Relaxed structures from a DFT study of interstitial Nb in Si (Fd-3m)

They can include metastable forms, forms that only their symmetry keeps from distorting, and reference structures, such as a clean host or a free molecule. Many lattices were held, and may come from another functional. Learned potentials proposed many of the starting structures, and made any amorphous part.

A supercell with the defect (1 Nb and 216 Si atoms, charge +2, net moment 1 μB), relaxed in HSE06:
217
Lattice="16.3327 0 0 0 0 16.3327 0 -16.3327 0" pbc="T T T"
Si 6.126 -15.654 0.617
Si 3.341 -12.865 0.614
Si 8.914 -2.103 0.614
Si 0.669 -15.654 0.68
Si 11.581 -15.65 0.679
Si 8.856 -12.918 0.671
Si 14.292 -12.927 0.678
Si 0.673 -10.199 0.674
Si 6.126 -10.195 0.679
Si 11.573 -10.205 0.678
Si 3.401 -7.485 0.678
Si 8.85 -7.485 0.678
Si 14.292 -7.486 0.677
Si 0.678 -4.766 0.679
Si 6.125 -4.776 0.677
Si 11.579 -4.772 0.674
Si 3.394 -2.051 0.672
Si 14.291 -2.043 0.679
Si 10.22 -14.273 2.024
Si 15.647 -14.291 2.041
Si 4.69 -14.217 1.969
Si 7.503 -11.556 2.025
Si 12.934 -11.564 2.037
Si 4.763 -8.842 2.041
Si 10.213 -8.843 2.037
Si 15.65 -8.843 2.042
Si 2.036 -6.13 2.038
Si 7.485 -6.129 2.041
Si 12.934 -6.128 2.042
Si 4.745 -3.419 2.023
Si 15.648 -3.408 2.038
Si 7.556 -0.76 1.968
Si 2.029 -0.699 2.026
Si 12.934 -0.68 2.041
Si 2.023 -11.55 2.058
Si 10.228 -3.421 2.058
Nb 6.122 -15.654 3.403
Si 8.909 -15.653 3.4
Si 14.291 -15.652 3.403
Si 3.337 -15.65 3.403
Si 0.668 -12.926 3.403
Si 6.126 -12.863 3.405
Si 11.582 -12.927 3.402
Si 3.401 -10.195 3.402
Si 8.849 -10.195 3.402
Si 14.291 -10.205 3.401
Si 0.678 -7.486 3.403
Si 6.125 -7.486 3.403
Si 11.572 -7.485 3.402
Si 3.399 -4.777 3.402
Si 8.85 -4.777 3.401
Si 14.291 -4.765 3.403
Si 6.128 -2.113 3.4
Si 0.668 -2.045 3.404
Si 11.581 -2.043 3.403
Si 10.23 -11.547 4.744
Si 2.022 -3.423 4.748
Si 2.027 -14.271 4.783
Si 12.934 -14.291 4.763
Si 7.561 -14.217 4.839
Si 4.745 -11.554 4.782
Si 15.648 -11.563 4.768
Si 2.037 -8.843 4.767
Si 7.487 -8.841 4.764
Si 12.935 -8.842 4.761
Si 4.762 -6.13 4.764
Si 10.213 -6.128 4.767
Si 15.649 -6.127 4.762
Si 7.505 -3.421 4.783
Si 12.934 -3.407 4.768
Si 4.695 -0.758 4.835
Si 10.219 -0.699 4.78
Si 15.647 -0.682 4.765
Si 0.668 -15.652 6.127
Si 11.581 -15.653 6.125
Si 3.394 -12.919 6.135
Si 14.291 -12.929 6.126
Si 0.679 -10.205 6.126
Si 6.125 -10.195 6.127
Si 11.579 -10.197 6.13
Si 3.401 -7.487 6.127
Si 8.849 -7.486 6.127
Si 14.291 -7.484 6.128
Si 0.671 -4.773 6.131
Si 6.124 -4.778 6.128
Si 11.572 -4.765 6.126
Si 8.856 -2.052 6.134
Si 14.291 -2.044 6.127
Si 6.127 -15.651 6.192
Si 8.916 -12.864 6.189
Si 3.34 -2.104 6.188
Si 4.746 -14.274 7.499
Si 10.229 -14.309 7.505
Si 15.648 -14.288 7.49
Si 2.034 -11.561 7.494
Si 12.934 -11.567 7.486
Si 7.469 -11.55 7.504
Si 4.76 -8.843 7.491
Si 10.209 -8.843 7.487
Si 15.651 -8.845 7.487
Si 2.04 -6.128 7.486
Si 7.49 -6.129 7.491
Si 12.93 -6.125 7.487
Si 4.78 -3.424 7.506
Si 10.215 -3.411 7.494
Si 15.649 -3.404 7.488
Si 2.022 -0.663 7.505
Si 7.503 -0.699 7.5
Si 12.934 -0.685 7.489
Si 14.291 -15.652 8.848
Si 0.678 -12.929 8.849
Si 3.402 -10.205 8.85
Si 14.292 -10.206 8.849
Si 0.678 -7.487 8.849
Si 6.125 -7.486 8.849
Si 11.571 -7.485 8.849
Si 8.848 -4.767 8.85
Si 14.29 -4.765 8.849
Si 11.572 -2.043 8.849
Si 3.4 -15.652 8.859
Si 8.849 -15.652 8.858
Si 6.125 -12.927 8.858
Si 11.58 -12.923 8.855
Si 8.853 -10.199 8.854
Si 3.395 -4.774 8.857
Si 0.672 -2.047 8.855
Si 6.124 -2.044 8.859
Si 2.037 -14.288 10.212
Si 7.485 -14.291 10.212
Si 12.935 -14.292 10.211
Si 4.76 -11.565 10.212
Si 10.21 -11.567 10.209
Si 15.652 -11.568 10.209
Si 2.04 -8.847 10.209
Si 7.485 -8.843 10.21
Si 12.93 -8.846 10.208
Si 4.766 -6.128 10.211
Si 10.21 -6.126 10.209
Si 15.65 -6.125 10.208
Si 2.04 -3.403 10.211
Si 7.489 -3.408 10.212
Si 12.931 -3.404 10.209
Si 4.763 -0.681 10.213
Si 10.212 -0.685 10.211
Si 15.649 -0.678 10.21
Si 0.679 -15.652 11.569
Si 6.125 -15.653 11.569
Si 11.571 -15.652 11.568
Si 3.401 -12.928 11.569
Si 8.85 -12.928 11.567
Si 14.292 -12.927 11.569
Si 0.679 -10.207 11.569
Si 6.125 -10.206 11.568
Si 11.571 -10.206 11.569
Si 3.399 -7.485 11.568
Si 8.85 -7.485 11.568
Si 14.291 -7.486 11.569
Si 0.678 -4.766 11.57
Si 6.125 -4.765 11.569
Si 11.571 -4.765 11.568
Si 3.401 -2.044 11.569
Si 8.848 -2.043 11.569
Si 14.292 -2.044 11.568
Si 4.763 -14.291 12.925
Si 10.213 -14.287 12.927
Si 15.649 -14.293 12.926
Si 2.041 -11.568 12.927
Si 7.491 -11.564 12.925
Si 12.932 -11.567 12.929
Si 4.765 -8.842 12.925
Si 10.21 -8.845 12.928
Si 15.652 -8.846 12.929
Si 2.04 -6.126 12.93
Si 7.484 -6.128 12.926
Si 12.93 -6.125 12.929
Si 4.76 -3.408 12.926
Si 10.209 -3.404 12.927
Si 15.651 -3.404 12.929
Si 2.037 -0.684 12.926
Si 7.486 -0.681 12.926
Si 12.935 -0.678 12.925
Si 3.402 -15.653 14.28
Si 8.848 -15.651 14.279
Si 14.291 -15.651 14.289
Si 0.672 -12.924 14.282
Si 6.126 -12.928 14.279
Si 11.572 -12.928 14.289
Si 3.396 -10.198 14.281
Si 8.85 -10.205 14.288
Si 14.291 -10.206 14.289
Si 0.679 -7.485 14.29
Si 6.125 -7.485 14.289
Si 11.571 -7.486 14.289
Si 3.402 -4.766 14.289
Si 8.853 -4.772 14.282
Si 14.292 -4.766 14.289
Si 0.679 -2.043 14.289
Si 6.125 -2.044 14.279
Si 11.579 -2.047 14.28
Si 2.022 -14.31 15.632
Si 7.504 -14.273 15.64
Si 12.934 -14.286 15.648
Si 10.216 -11.56 15.644
Si 4.783 -11.547 15.63
Si 7.49 -8.842 15.647
Si 12.932 -8.846 15.65
Si 4.76 -6.129 15.647
Si 10.209 -6.127 15.65
Si 2.034 -3.411 15.645
Si 7.469 -3.422 15.633
Si 12.933 -3.402 15.65
Si 4.747 -0.699 15.639
Si 10.23 -0.66 15.63
Si 15.648 -0.685 15.647
Si 15.65 -11.567 15.65
Si 2.041 -8.843 15.651
Si 15.651 -6.125 15.651
